Relaxed point defects in Li2TaNbO6 (R3)

Each is one defect in a periodic cell, named by the atoms that it adds and removes. Nearby atoms may have rearranged, and its site needn't be the most stable one. Unless it was free, the lattice is the bulk crystal's, which may come from another functional.

One interstitial N atom (Li16NNb8O48Ta8, charge +5), loosely relaxed in HSE06:
81
Lattice="-5.1363 -8.8963 0 -10.2726 0 0 -5.1363 -2.9654 -9.2268" pbc="T T T"
Nb -7.705 -4.45 -9.085
Ta -17.983 -10.382 -8.625
Ta -12.785 -10.262 -8.566
Ta -15.341 -6.03 -8.554
Ta -10.398 -5.943 -8.561
O -8.548 -5.93 -7.703
O -6.007 -4.443 -7.708
O -8.564 -2.983 -7.706
O -16.374 -10.648 -7.602
O -11.222 -10.551 -7.563
O -8.277 -8.855 -7.614
O -16.365 -7.258 -7.576
O -10.935 -4.446 -7.568
O -13.878 -2.755 -7.614
O -13.576 -8.866 -7.513
O -11.22 -7.33 -7.521
O -13.728 -6.055 -7.52
Li -15.516 -8.971 -7.099
Li -10.152 -8.949 -7.08
Li -12.851 -4.325 -7.088
Li -7.698 -4.445 -6.479
Nb -12.838 -7.419 -6.411
Nb -7.694 -7.363 -6.236
Nb -10.234 -3 -6.238
Nb -5.174 -2.969 -6.229
Li -17.956 -10.373 -5.85
O -14.821 -10.326 -5.305
O -9.629 -10.331 -5.333
O -16.969 -8.718 -5.328
O -9.333 -7.677 -5.321
O -7.072 -5.871 -5.25
O -14.369 -4.247 -5.303
O -11.908 -3.186 -5.329
O -6.782 -3.197 -5.25
O -11.945 -8.77 -5.239
O -14.464 -7.505 -5.245
O -12.105 -5.961 -5.245
O -9.25 -4.283 -5.247
Li -10.143 -5.998 -4.603
Li -5.148 -5.79 -4.607
Li -7.815 -1.564 -4.599
Ta -10.472 -8.944 -4.102
Ta -15.346 -8.697 -4.113
Ta -12.697 -4.601 -4.114
Ta -7.707 -4.448 -3.84
O -8.373 -9.32 -3.111
O -3.153 -2.592 -3.109
N -2.569 -1.484 -3.123
O -11.59 -1.436 -3.115
O -13.868 -9.166 -3.003
O -10.791 -7.431 -3.003
O -5.778 -7.375 -2.987
O -13.841 -5.648 -3
O -11.201 -4.659 -2.985
O -6.136 -1.327 -2.995
O -8.656 -5.795 -2.919
O -6.067 -4.605 -2.915
O -8.392 -2.95 -2.924
Li -12.831 -7.412 -2.369
Li -7.605 -7.475 -2.281
Li -10.38 -3.014 -2.271
Li -5.137 -2.861 -2.276
Nb -10.262 -5.994 -1.627
Nb -5.069 -5.887 -1.638
Nb -7.777 -1.451 -1.632
O -12.211 -8.839 -0.723
O -14.395 -7.247 -0.712
O -11.922 -6.167 -0.725
O -6.772 -6.141 -0.655
O -9.628 -4.409 -0.653
Li -7.7 -4.447 -0.703
O -7.023 -8.812 -0.621
O -9.266 -7.254 -0.617
O -4.491 -4.389 -0.634
O -11.826 -2.862 -0.62
O -6.712 -2.795 -0.65
O -9.367 -1.696 -0.637
O -4.27 -1.676 -0.617
Li -15.341 -8.853 -0.062
Li -10.349 -8.856 -0.062
Li -12.832 -4.539 -0.063

One interstitial N atom (Li16NNb8O48Ta8, charge +4, atomic moments summing to 0.8 μB), loosely relaxed in HSE06:
81
Lattice="-5.1363 -8.8963 0 -10.2726 0 0 -5.1363 -2.9654 -9.2268" pbc="T T T"
Nb -7.706 -4.449 -9.169
Ta -17.982 -10.381 -8.603
Ta -12.799 -10.247 -8.552
Ta -15.32 -6.026 -8.542
Ta -10.405 -5.962 -8.547
O -8.545 -5.93 -7.732
O -6.008 -4.438 -7.739
O -8.568 -2.986 -7.736
O -16.359 -10.633 -7.618
O -11.219 -10.554 -7.583
O -8.297 -8.847 -7.63
O -16.369 -7.259 -7.594
O -10.936 -4.441 -7.589
O -13.872 -2.772 -7.627
O -13.552 -8.865 -7.497
O -11.231 -7.311 -7.503
O -13.74 -6.075 -7.501
Li -15.492 -8.949 -7.036
Li -10.181 -8.942 -7.03
Li -12.841 -4.352 -7.03
Li -7.698 -4.448 -6.528
Nb -12.837 -7.415 -6.3
Nb -7.695 -7.355 -6.255
Nb -10.222 -3.001 -6.261
Nb -5.183 -2.976 -6.25
Li -17.96 -10.381 -5.698
O -9.647 -10.331 -5.37
O -16.964 -8.705 -5.361
O -11.898 -3.206 -5.369
O -14.807 -10.347 -5.313
O -9.323 -7.654 -5.327
O -7.06 -5.864 -5.271
O -14.396 -4.251 -5.311
O -9.249 -4.296 -5.268
O -6.795 -3.191 -5.27
O -11.877 -8.747 -5.223
O -14.478 -7.582 -5.23
O -12.165 -5.912 -5.229
Li -10.197 -5.981 -4.611
Li -5.132 -5.845 -4.618
Li -7.779 -1.526 -4.608
Ta -15.407 -8.777 -4.054
Ta -12.739 -4.505 -4.056
Ta -10.374 -8.954 -4.046
Ta -7.706 -4.448 -3.851
O -8.416 -9.292 -3.159
O -3.157 -2.646 -3.166
O -11.54 -1.414 -3.165
O -13.873 -9.175 -2.997
O -10.784 -7.429 -2.999
O -5.785 -7.38 -2.992
O -13.848 -5.644 -3
O -11.205 -4.65 -2.989
O -6.127 -1.327 -2.999
O -8.655 -5.792 -2.928
O -6.071 -4.604 -2.922
O -8.391 -2.951 -2.934
N -2.568 -1.485 -2.93
Li -12.832 -7.415 -2.384
Li -7.641 -7.536 -2.293
Li -10.409 -2.95 -2.288
Li -5.06 -2.857 -2.288
Nb -10.261 -5.981 -1.628
Nb -5.081 -5.89 -1.639
Nb -7.764 -1.46 -1.632
O -12.213 -8.838 -0.729
O -14.393 -7.244 -0.718
O -11.922 -6.168 -0.731
O -6.773 -6.136 -0.658
O -9.621 -4.41 -0.656
Li -7.699 -4.45 -0.709
O -6.717 -2.802 -0.652
O -7.015 -8.798 -0.64
O -9.266 -7.248 -0.623
O -4.494 -4.391 -0.639
O -11.818 -2.877 -0.638
O -9.362 -1.7 -0.642
O -4.286 -1.677 -0.636
Li -15.344 -8.851 -0.061
Li -10.348 -8.862 -0.065
Li -12.828 -4.536 -0.058

One interstitial N atom (Li16NNb8O48Ta8, charge +3), loosely relaxed in HSE06:
81
Lattice="-5.1363 -8.8963 0 -10.2726 0 0 -5.1363 -2.9654 -9.2268" pbc="T T T"
Li -12.918 -7.548 -9.109
Li -5.143 -2.969 -9.145
Ta -9.918 -6.267 -8.654
Ta -17.969 -10.363 -8.524
Ta -12.852 -10.409 -8.532
Ta -15.397 -5.904 -8.527
N -12.084 -4.69 -8.494
O -11.048 -4.591 -7.781
O -16.336 -10.636 -7.577
O -11.227 -10.593 -7.576
O -13.458 -8.862 -7.612
O -8.317 -8.808 -7.638
O -16.385 -7.252 -7.609
O -11.166 -7.259 -7.638
O -13.766 -6.168 -7.573
O -5.759 -4.397 -7.6
O -8.778 -2.837 -7.633
O -13.871 -2.744 -7.582
O -8.495 -6.064 -7.527
Li -15.377 -8.852 -7.121
Li -10.25 -8.93 -6.917
Li -7.667 -4.369 -6.908
Li -13.116 -4.396 -6.727
Nb -12.822 -7.415 -6.201
Nb -7.657 -7.39 -6.183
Nb -5.142 -2.928 -6.211
Nb -10.215 -2.858 -6.141
O -9.643 -10.324 -5.251
O -16.962 -8.822 -5.308
O -11.805 -8.734 -5.285
O -14.484 -7.638 -5.302
O -9.299 -7.642 -5.279
O -12.181 -5.872 -5.306
O -14.398 -4.259 -5.275
O -9.265 -4.277 -5.307
O -11.899 -3.211 -5.336
O -6.804 -3.196 -5.288
O -14.671 -10.319 -5.204
O -7.013 -5.905 -5.218
Li -12.732 -10.383 -4.77
Li -15.331 -5.892 -4.681
Li -10.239 -5.922 -4.61
Li -2.619 -1.554 -4.612
Ta -15.525 -8.868 -4
Ta -10.263 -8.869 -3.904
Ta -12.81 -4.46 -3.918
Ta -7.682 -4.427 -3.898
O -13.791 -8.914 -3.01
O -5.855 -7.36 -3.015
O -10.899 -7.347 -3.005
O -13.863 -5.772 -3.04
O -8.696 -5.756 -3.006
O -11.188 -4.646 -2.97
O -3.161 -2.902 -3.027
O -11.233 -1.303 -2.973
O -6.154 -1.312 -2.96
O -8.644 -9.12 -2.946
O -6.073 -4.594 -2.913
O -8.314 -2.886 -2.938
Li -5.066 -2.924 -2.679
Li -7.789 -7.426 -2.318
Li -12.758 -7.235 -2.331
Li -10.271 -2.984 -2.298
Nb -7.884 -1.226 -1.831
Nb -5.172 -6.062 -1.674
Nb -10.223 -5.899 -1.617
Nb -2.55 -1.498 -1.596
O -7.066 -8.868 -0.655
O -12.167 -8.814 -0.705
O -14.4 -7.274 -0.686
O -9.213 -7.243 -0.702
O -11.877 -6.192 -0.689
O -4.302 -4.512 -0.728
O -9.606 -4.387 -0.66
O -11.807 -2.819 -0.675
O -4.232 -1.787 -0.653
O -9.338 -1.679 -0.698
O -6.754 -6.143 -0.648
Li -10.195 -8.841 -0.201
O -6.749 -2.556 -0.226
Li -12.568 -4.56 -0.038

One interstitial N atom (Li16NNb8O48Ta8, charge +2, atomic moments summing to 0.8 μB), loosely relaxed in HSE06:
81
Lattice="-5.1363 -8.8963 0 -10.2726 0 0 -5.1363 -2.9654 -9.2268" pbc="T T T"
Li -12.892 -7.473 -9.11
Li -5.141 -2.962 -9.15
Ta -9.996 -6.201 -8.627
Ta -17.975 -10.363 -8.532
Ta -12.844 -10.398 -8.541
Ta -15.417 -5.919 -8.534
N -12.035 -4.609 -8.318
O -10.808 -4.491 -7.737
O -16.339 -10.63 -7.598
O -11.219 -10.58 -7.586
O -13.463 -8.868 -7.613
O -8.33 -8.814 -7.641
O -16.411 -7.265 -7.617
O -11.193 -7.27 -7.627
O -13.831 -6.225 -7.558
O -8.514 -6.083 -7.552
O -5.766 -4.402 -7.602
O -8.721 -2.819 -7.617
O -13.894 -2.724 -7.59
Li -15.379 -8.867 -7.085
Li -10.242 -8.926 -6.921
Li -7.669 -4.389 -6.914
Li -13.162 -4.452 -6.767
Nb -12.818 -7.428 -6.213
Nb -7.66 -7.405 -6.193
Nb -10.229 -2.909 -6.185
Nb -5.155 -2.929 -6.212
O -11.906 -3.225 -5.358
O -9.638 -10.328 -5.256
O -16.966 -8.809 -5.302
O -11.816 -8.75 -5.274
O -14.479 -7.65 -5.293
O -9.316 -7.645 -5.293
O -12.191 -5.882 -5.314
O -14.411 -4.264 -5.283
O -9.256 -4.284 -5.293
O -6.811 -3.182 -5.289
O -14.707 -10.336 -5.244
O -7.022 -5.906 -5.238
Li -12.777 -10.383 -4.712
Li -15.346 -5.906 -4.675
Li -10.243 -5.932 -4.61
Li -12.871 -1.552 -4.621
Ta -15.486 -8.889 -3.994
Ta -10.262 -8.878 -3.904
Ta -12.81 -4.466 -3.925
Ta -7.688 -4.434 -3.898
O -8.627 -9.109 -2.969
O -13.781 -8.999 -3.012
O -5.832 -7.373 -3.017
O -10.896 -7.35 -3.011
O -13.847 -5.776 -3.034
O -8.689 -5.765 -3.001
O -11.18 -4.651 -2.992
O -6.055 -4.608 -2.953
O -3.151 -2.905 -3.049
O -11.222 -1.326 -2.993
O -8.297 -2.909 -2.92
O -6.126 -1.323 -2.946
Li -5.041 -2.941 -2.618
Li -7.771 -7.425 -2.324
Li -12.771 -7.299 -2.324
Li -10.258 -2.986 -2.311
Nb -7.827 -1.268 -1.76
Nb -5.176 -6.037 -1.68
Nb -10.239 -5.907 -1.609
Nb -2.535 -1.49 -1.615
O -12.198 -8.727 -0.781
O -7.045 -8.854 -0.676
O -9.237 -7.257 -0.696
O -14.416 -7.249 -0.682
O -11.888 -6.143 -0.685
O -6.771 -6.126 -0.673
O -4.385 -4.459 -0.736
O -9.602 -4.387 -0.674
O -11.806 -2.825 -0.692
O -4.187 -1.784 -0.705
O -9.328 -1.672 -0.675
O -6.732 -2.46 -0.196
Li -10.22 -8.892 -0.149
Li -12.645 -4.529 -0.024

One interstitial N atom (Li16NNb8O48Ta8, charge +1), loosely relaxed in HSE06:
81
Lattice="-5.1363 -8.8963 0 -10.2726 0 0 -5.1363 -2.9654 -9.2268" pbc="T T T"
Li -12.81 -7.443 -9.186
Li -7.738 -7.372 -9.211
Ta -15.397 -6.004 -8.592
Ta -10.289 -5.942 -8.559
Ta -12.792 -10.398 -8.536
Ta -17.942 -10.327 -8.548
O -11.138 -10.669 -7.683
O -16.305 -10.547 -7.608
O -13.438 -8.884 -7.603
O -8.388 -8.887 -7.559
O -16.419 -7.291 -7.623
O -11.275 -7.274 -7.633
O -13.776 -6.169 -7.639
O -8.645 -6.181 -7.622
O -5.889 -4.515 -7.594
O -10.873 -4.406 -7.622
O -13.751 -2.825 -7.596
O -8.682 -2.824 -7.635
Li -10.321 -8.925 -7.02
Li -12.73 -4.514 -6.962
Li -7.819 -4.522 -7.028
Li -15.36 -8.88 -6.944
Nb -4.996 -3.233 -6.442
Nb -10.247 -2.916 -6.251
Nb -12.828 -7.408 -6.217
Nb -7.691 -7.403 -6.222
O -14.206 -4.521 -5.504
O -14.757 -10.304 -5.298
O -16.991 -8.734 -5.285
O -9.353 -7.668 -5.276
O -14.49 -7.631 -5.306
O -12.074 -5.923 -5.308
O -7.065 -5.832 -5.321
O -9.163 -4.228 -5.319
O -11.875 -3.188 -5.318
O -9.89 -10.443 -5.172
O -11.854 -8.715 -5.246
O -6.688 -2.876 -5.167
Li -10.227 -5.877 -4.653
Li -15.386 -5.96 -4.595
N -5.383 -2.706 -4.573
Li -12.913 -10.244 -4.517
Li -12.777 -1.509 -4.534
Ta -12.798 -4.486 -3.963
Ta -15.427 -8.88 -3.925
Ta -10.322 -8.772 -3.86
Ta -7.756 -4.477 -3.88
O -3.164 -2.944 -3.066
O -13.814 -9.104 -2.963
O -8.668 -9.113 -3.009
O -5.791 -7.364 -3.003
O -10.989 -7.292 -2.953
O -13.836 -5.77 -3.029
O -8.709 -5.802 -2.997
O -11.162 -4.65 -3.015
O -6.082 -4.684 -3.015
O -8.338 -2.93 -2.964
O -11.289 -1.324 -3.024
O -6.194 -1.144 -2.867
Li -5.144 -2.93 -2.495
Li -10.289 -2.944 -2.393
Li -12.91 -7.417 -2.332
Li -7.683 -7.446 -2.31
Nb -10.284 -5.93 -1.582
Nb -5.13 -5.91 -1.623
Nb -7.718 -1.468 -1.56
Nb -2.578 -1.511 -1.628
O -7.08 -8.857 -0.731
O -14.373 -7.229 -0.69
O -9.275 -7.242 -0.679
O -6.773 -6.162 -0.692
O -9.592 -4.388 -0.693
O -4.491 -4.39 -0.701
O -11.842 -2.838 -0.703
O -6.729 -2.811 -0.653
O -4.225 -1.723 -0.711
O -12.214 -8.828 -0.629
O -11.927 -6.087 -0.637
O -9.399 -1.667 -0.646
Li -15.435 -8.841 -0.181
Li -5.115 -0.027 -0.004

One interstitial N atom (Li16NNb8O48Ta8, atomic moments summing to 0.7 μB), loosely relaxed in HSE06:
81
Lattice="-5.1363 -8.8963 0 -10.2726 0 0 -5.1363 -2.9654 -9.2268" pbc="T T T"
Li -17.995 -7.474 -9.199
Li -12.837 -7.43 -9.171
Li -10.274 -2.973 -9.195
Ta -17.987 -10.411 -8.57
Ta -12.835 -10.383 -8.514
Ta -15.43 -5.978 -8.533
Ta -10.28 -5.934 -8.527
O -13.883 -2.962 -7.843
O -8.378 -8.868 -7.681
O -16.381 -10.611 -7.586
O -11.19 -10.566 -7.576
O -13.491 -8.87 -7.591
O -16.433 -7.298 -7.611
O -11.303 -7.257 -7.602
O -8.67 -6.166 -7.566
O -13.809 -6.139 -7.581
O -5.882 -4.47 -7.616
O -10.925 -4.413 -7.617
O -8.715 -2.815 -7.615
Li -10.281 -8.848 -7.018
Li -12.819 -4.477 -6.992
Li -15.422 -8.916 -6.949
Li -7.75 -4.47 -6.911
Nb -5.1 -3.099 -6.36
Nb -7.719 -7.479 -6.219
Nb -12.838 -7.42 -6.194
Nb -10.265 -2.967 -6.219
O -8.91 -10.54 -5.765
O -6.86 -3.322 -5.353
O -14.761 -10.35 -5.272
O -16.952 -8.771 -5.296
O -9.388 -7.779 -5.287
O -14.511 -7.627 -5.283
O -7.113 -5.987 -5.25
O -12.187 -5.892 -5.273
O -14.393 -4.339 -5.325
O -9.307 -4.333 -5.296
O -11.901 -3.228 -5.282
O -11.885 -8.722 -5.216
N -9.973 -10.495 -5.004
Li -10.257 -5.93 -4.601
Li -5.154 -5.947 -4.584
Li -7.645 -1.558 -4.639
Li -12.597 -1.536 -4.497
Ta -7.705 -4.429 -3.964
Ta -15.393 -8.876 -3.911
Ta -12.835 -4.451 -3.903
Ta -10.336 -8.8 -3.778
O -5.804 -7.373 -2.996
O -11.038 -7.268 -2.967
O -13.863 -5.761 -3.005
O -8.755 -5.781 -3.013
O -6.08 -4.657 -2.999
O -8.352 -2.925 -3.007
O -3.222 -2.899 -3.028
O -11.293 -1.31 -2.994
O -13.796 -9.092 -2.949
O -8.682 -9.056 -2.925
O -11.223 -4.603 -2.943
O -6.171 -1.291 -2.921
Li -10.266 -2.935 -2.353
Li -5.143 -2.945 -2.391
Li -12.902 -7.385 -2.296
Li -7.712 -7.38 -2.339
Nb -10.253 -5.914 -1.597
Nb -5.158 -5.909 -1.62
Nb -7.725 -1.506 -1.588
Nb -2.569 -1.492 -1.585
O -12.187 -8.858 -0.696
O -7.052 -8.866 -0.652
O -9.267 -7.253 -0.663
O -14.403 -7.246 -0.728
O -11.912 -6.165 -0.664
O -6.798 -6.156 -0.672
O -4.507 -4.398 -0.674
O -11.875 -2.843 -0.672
O -9.41 -1.741 -0.705
O -4.231 -1.712 -0.671
O -9.613 -4.398 -0.65
O -6.733 -2.827 -0.647
Li -15.364 -8.906 -0.113

One interstitial N atom (Li16NNb8O48Ta8, charge -1), loosely relaxed in HSE06:
81
Lattice="-5.1363 -8.8963 0 -10.2726 0 0 -5.1363 -2.9654 -9.2268" pbc="T T T"
Li -17.968 -7.447 -9.202
Li -12.864 -7.443 -9.222
Ta -15.409 -5.933 -8.556
Ta -17.99 -10.395 -8.525
Ta -12.853 -10.395 -8.543
Ta -10.276 -5.936 -8.548
O -13.89 -2.833 -7.652
O -16.364 -10.58 -7.574
O -11.232 -10.588 -7.553
O -13.497 -8.876 -7.623
O -8.376 -8.834 -7.641
O -16.426 -7.275 -7.626
O -11.266 -7.277 -7.625
O -13.771 -6.162 -7.613
O -8.643 -6.124 -7.603
O -5.814 -4.464 -7.571
O -10.93 -4.417 -7.627
O -8.729 -2.824 -7.631
Li -15.421 -8.899 -6.955
Li -10.262 -8.889 -7.033
Li -12.867 -4.447 -6.976
Li -7.707 -4.446 -6.949
Nb -12.826 -7.42 -6.241
Nb -7.693 -7.426 -6.236
Nb -10.265 -2.987 -6.221
Nb -5.147 -2.998 -6.229
O -9.197 -10.23 -5.534
O -14.353 -4.368 -5.352
O -6.956 -3.329 -5.41
O -14.757 -10.359 -5.279
O -11.812 -8.752 -5.324
O -16.953 -8.749 -5.311
O -14.474 -7.655 -5.299
O -9.359 -7.585 -5.283
O -12.164 -5.921 -5.294
O -7.052 -5.95 -5.254
O -9.338 -4.34 -5.274
O -11.922 -3.212 -5.304
Li -7.667 -1.55 -4.698
Li -15.402 -5.951 -4.616
Li -10.273 -5.954 -4.567
N -5.031 -1.92 -4.61
Li -12.665 -1.517 -4.565
Ta -10.23 -8.904 -3.982
Ta -7.703 -4.446 -3.951
Ta -15.399 -8.889 -3.914
Ta -12.853 -4.477 -3.945
O -8.615 -9.104 -2.988
O -10.935 -7.392 -2.991
O -5.804 -7.37 -3.013
O -13.854 -5.8 -3.016
O -8.712 -5.784 -3.003
O -11.207 -4.682 -3.003
O -6.064 -4.627 -3.008
O -3.155 -2.965 -2.983
O -8.342 -2.925 -3.001
O -11.279 -1.337 -3.016
O -13.821 -9.082 -2.937
O -6.219 -1.112 -2.758
Li -5.117 -2.865 -2.527
Li -7.71 -7.403 -2.36
Li -12.825 -7.44 -2.331
Li -10.271 -2.988 -2.339
Nb -10.285 -5.969 -1.641
Nb -5.14 -5.917 -1.622
Nb -7.686 -1.504 -1.598
Nb -2.564 -1.49 -1.61
O -7.038 -8.871 -0.657
O -9.268 -7.282 -0.68
O -14.433 -7.238 -0.674
O -11.933 -6.176 -0.684
O -6.794 -6.163 -0.687
O -9.651 -4.429 -0.684
O -4.486 -4.409 -0.678
O -11.863 -2.829 -0.672
O -9.423 -1.713 -0.675
O -4.229 -1.711 -0.703
O -12.266 -8.865 -0.579
O -6.734 -2.846 -0.637
Li -10.238 -0.018 -0.016
Li -5.171 -0.019 -0.015

One interstitial N atom (Li16NNb8O48Ta8, charge -2, atomic moments summing to 0.8 μB), relaxed in HSE06:
81
Lattice="-5.1363 -8.8963 0 -10.2726 0 0 -5.1363 -2.9654 -9.2268" pbc="T T T"
Li -15.367 -11.845 -9.181
Ta -12.828 -10.333 -8.608
Ta -17.975 -10.393 -8.548
Ta -15.422 -5.909 -8.529
Ta -10.271 -5.894 -8.527
Li -10.32 -8.783 -7.925
O -16.335 -10.555 -7.589
O -11.178 -10.576 -7.636
O -13.464 -8.835 -7.628
O -8.344 -8.85 -7.63
O -16.439 -7.233 -7.628
O -13.827 -6.101 -7.566
O -8.652 -6.08 -7.552
O -10.968 -4.35 -7.611
O -5.795 -4.385 -7.614
O -13.815 -2.814 -7.579
O -8.712 -2.791 -7.647
O -11.346 -7.133 -7.462
Li -15.376 -8.866 -6.972
Li -7.711 -4.387 -6.974
Li -12.825 -4.458 -6.849
Nb -12.821 -7.409 -6.187
Nb -7.744 -7.417 -6.22
Nb -10.289 -2.96 -6.222
Nb -5.133 -2.894 -6.228
O -14.596 -7.689 -5.413
O -14.767 -10.335 -5.282
O -9.632 -10.303 -5.267
O -17.035 -8.75 -5.284
O -9.366 -7.565 -5.257
O -7.035 -5.887 -5.294
O -12.255 -5.847 -5.268
O -9.244 -4.289 -5.294
O -11.889 -3.2 -5.267
O -6.788 -3.156 -5.308
O -11.914 -8.726 -5.19
O -14.434 -4.238 -5.238
Li -15.377 -5.969 -4.778
Li -12.815 -1.536 -4.652
Li -10.336 -5.863 -4.605
Li -7.732 -1.484 -4.576
Ta -15.403 -8.852 -3.951
Ta -7.697 -4.453 -3.951
Ta -10.265 -8.861 -3.93
Ta -12.945 -4.488 -3.807
O -13.874 -6.224 -3.362
O -3.196 -2.68 -3.198
O -13.785 -9.118 -3.001
O -5.826 -7.387 -2.994
O -10.928 -7.349 -2.994
O -8.667 -5.762 -2.994
O -11.168 -4.663 -3.042
O -6.055 -4.618 -2.992
O -8.335 -2.926 -3.007
O -11.242 -1.3 -2.999
O -6.126 -1.301 -2.98
O -8.661 -9 -2.946
Li -12.801 -7.501 -2.362
Li -10.27 -2.956 -2.374
Li -5.058 -2.901 -2.446
Li -7.661 -7.358 -2.277
N -13.651 -4.737 -1.955
Nb -4.957 -5.882 -1.772
Nb -2.549 -1.491 -1.683
Nb -10.267 -5.896 -1.633
Nb -7.706 -1.488 -1.603
O -7.083 -8.88 -0.687
O -12.175 -8.847 -0.685
O -14.362 -7.269 -0.668
O -9.266 -7.243 -0.697
O -6.76 -6.196 -0.668
O -9.618 -4.37 -0.691
O -11.833 -2.793 -0.712
O -4.233 -1.808 -0.726
O -9.371 -1.67 -0.69
O -11.839 -6.182 -0.633
O -6.762 -2.792 -0.632
O -4.817 -4.566 -0.247
Li -12.868 -4.489 -0.084
Li -5.162 -8.874 -0.028
Li -7.659 -4.499 -0.018

One interstitial N atom (Li16NNb8O48Ta8, charge -3), loosely relaxed in HSE06:
81
Lattice="-5.1363 -8.8963 0 -10.2726 0 0 -5.1363 -2.9654 -9.2268" pbc="T T T"
Li -12.798 -7.516 -9.22
Li -10.202 -2.994 -9.18
Ta -12.805 -10.35 -8.676
Ta -17.992 -10.4 -8.566
Ta -15.406 -5.914 -8.514
Ta -10.28 -5.934 -8.517
O -11.168 -10.612 -7.687
Li -10.312 -8.796 -7.738
O -16.33 -10.56 -7.6
O -13.44 -8.857 -7.642
O -8.312 -8.894 -7.562
O -16.417 -7.241 -7.604
O -10.957 -4.389 -7.6
O -5.805 -4.405 -7.594
O -13.799 -2.812 -7.566
O -8.717 -2.803 -7.643
O -13.819 -6.095 -7.543
O -8.635 -6.09 -7.55
O -11.368 -7.121 -7.426
Li -15.336 -8.887 -6.97
Li -7.728 -4.391 -7.008
Li -12.794 -4.464 -6.791
Nb -10.262 -2.949 -6.251
Nb -12.844 -7.419 -6.152
Nb -7.723 -7.419 -6.216
Nb -5.158 -2.908 -6.243
O -14.602 -7.703 -5.402
O -14.767 -10.346 -5.269
O -9.682 -10.274 -5.323
O -9.362 -7.564 -5.257
O -7.024 -5.896 -5.279
O -9.244 -4.308 -5.298
O -11.874 -3.242 -5.319
O -6.801 -3.153 -5.306
O -17.036 -8.755 -5.244
O -11.922 -8.74 -5.18
O -12.269 -5.874 -5.232
O -14.449 -4.214 -5.217
Li -17.973 -10.445 -4.925
Li -15.364 -6.01 -4.694
Li -10.373 -5.857 -4.604
Li -7.728 -1.476 -4.56
Ta -7.733 -4.467 -3.958
Ta -15.415 -8.871 -3.896
Ta -10.251 -8.851 -3.923
Ta -12.96 -4.442 -3.771
O -3.102 -2.489 -3.413
O -13.863 -6.172 -3.335
O -13.748 -9.134 -2.985
O -5.772 -7.376 -2.991
O -10.954 -7.341 -2.998
O -8.701 -5.767 -2.995
O -11.202 -4.635 -2.996
O -6.096 -4.638 -2.996
O -8.337 -2.936 -2.997
O -6.109 -1.326 -2.993
O -8.693 -8.973 -2.912
O -11.173 -1.29 -2.899
Li -5.075 -2.948 -2.591
Li -12.842 -7.501 -2.404
Li -7.588 -7.402 -2.275
Li -10.245 -2.949 -2.319
N -3.553 -4.279 -1.991
Nb -4.847 -5.718 -1.776
Nb -2.624 -1.635 -1.709
Nb -10.284 -5.904 -1.613
Nb -7.668 -1.502 -1.597
O -12.138 -8.874 -0.669
O -7.159 -8.924 -0.729
O -14.294 -7.239 -0.714
O -9.324 -7.249 -0.673
O -6.793 -6.221 -0.707
O -9.608 -4.378 -0.675
O -11.787 -2.792 -0.688
O -6.727 -2.849 -0.651
O -4.268 -1.782 -0.682
O -9.328 -1.677 -0.667
O -11.88 -6.125 -0.638
Li -5.211 -8.842 -0.22
Li -2.65 -4.435 -0.164
O -4.78 -4.711 -0.054

One interstitial Ni atom (Li16Nb8NiO48Ta8, charge +2, atomic moments summing to 1.9 μB), loosely relaxed in r2SCAN:
81
Lattice="-5.1363 -8.8963 0 -10.2726 0 0 -5.1363 -2.9654 -9.2268" pbc="T T T"
Li -12.838 -7.408 -8.714
Ta -17.979 -10.378 -8.565
Ta -12.843 -10.358 -8.552
Ta -15.394 -5.936 -8.549
Ta -10.286 -5.938 -8.549
O -11.171 -10.559 -7.67
O -16.4 -7.293 -7.675
O -10.955 -4.393 -7.674
O -5.776 -4.404 -7.65
O -8.707 -2.801 -7.651
O -16.327 -10.55 -7.63
O -13.479 -8.852 -7.573
O -8.383 -8.86 -7.635
O -11.273 -7.251 -7.574
O -13.767 -6.142 -7.571
O -8.63 -6.138 -7.644
O -13.818 -2.831 -7.639
Li -7.704 -4.445 -7.176
Li -15.384 -8.868 -6.951
Li -10.305 -8.888 -6.951
Li -12.831 -4.479 -6.956
Nb -7.718 -7.462 -6.274
Nb -10.304 -2.925 -6.276
Nb -5.084 -2.949 -6.276
Nb -12.836 -7.41 -6.121
O -6.985 -5.883 -5.38
O -9.304 -4.35 -5.379
O -6.821 -3.113 -5.386
O -14.753 -10.34 -5.3
O -9.601 -10.309 -5.317
O -16.969 -8.766 -5.313
O -11.829 -8.768 -5.262
O -14.52 -7.617 -5.269
O -9.348 -7.611 -5.302
O -12.172 -5.86 -5.262
O -14.42 -4.29 -5.299
O -11.949 -3.167 -5.32
Li -12.836 -10.352 -4.619
Li -15.38 -5.951 -4.624
Li -10.29 -5.942 -4.606
Li -2.566 -1.483 -4.574
Ta -7.703 -4.445 -4.252
Ta -15.448 -8.909 -3.932
Ta -10.241 -8.92 -3.932
Ta -12.832 -4.404 -3.935
O -13.76 -9.12 -3.016
O -8.602 -9.089 -3.007
O -10.902 -7.354 -3.021
O -5.808 -7.382 -2.998
O -13.864 -5.764 -3.025
O -8.645 -5.724 -3.013
O -11.196 -4.626 -2.994
O -6.127 -4.622 -3.012
O -8.34 -2.995 -3.013
O -3.239 -2.901 -3.012
O -11.276 -1.356 -3.014
O -6.115 -1.343 -3.003
Li -12.839 -7.412 -2.404
Li -7.703 -7.425 -2.36
Li -10.283 -2.956 -2.355
Li -5.131 -2.967 -2.368
Ni -7.708 -4.449 -1.701
Nb -10.313 -5.971 -1.643
Nb -5.077 -5.941 -1.648
Nb -2.566 -1.48 -1.596
Nb -7.717 -1.424 -1.644
O -12.159 -8.833 -0.698
O -7.05 -8.811 -0.705
O -14.412 -7.289 -0.696
O -9.281 -7.256 -0.69
O -11.958 -6.117 -0.706
O -6.859 -6.016 -0.723
O -9.487 -4.401 -0.717
O -4.485 -4.405 -0.694
O -6.774 -2.93 -0.715
O -11.812 -2.83 -0.701
O -9.351 -1.692 -0.702
O -4.249 -1.703 -0.704
Li -2.566 -4.419 -0.007
Li -5.109 -0.019 -0.009
Li -0.026 -0.016 -0.007
